Relaxed crystal structures

CdIn2O4 (Fd-3m), relaxed in HSE06:
{"group": "Fd-3m", "origin": 2, "cell": {"a": 9.192}, "sites": [["Cd", "8a", 0.125, 0.125, 0.125], ["In", "16d", 0.5, 0.5, 0.5], ["O", "32e", 0.2633, 0.2633, 0.2633]]}

Mg2SiO4 (Fd-3m), relaxed in HSE06:
{"group": "Fd-3m", "origin": 2, "cell": {"a": 8.061}, "sites": [["Mg", "16c", 0, 0, 0], ["Si", "8b", 0.375, 0.375, 0.375], ["O", "32e", 0.256, 0.256, 0.256]]}

CdSc2S4 (Fd-3m), relaxed in HSE06:
{"group": "Fd-3m", "origin": 2, "cell": {"a": 10.773}, "sites": [["Cd", "8a", 0.125, 0.125, 0.125], ["Sc", "16d", 0.5, 0.5, 0.5], ["S", "32e", 0.2606, 0.2606, 0.2606]]}
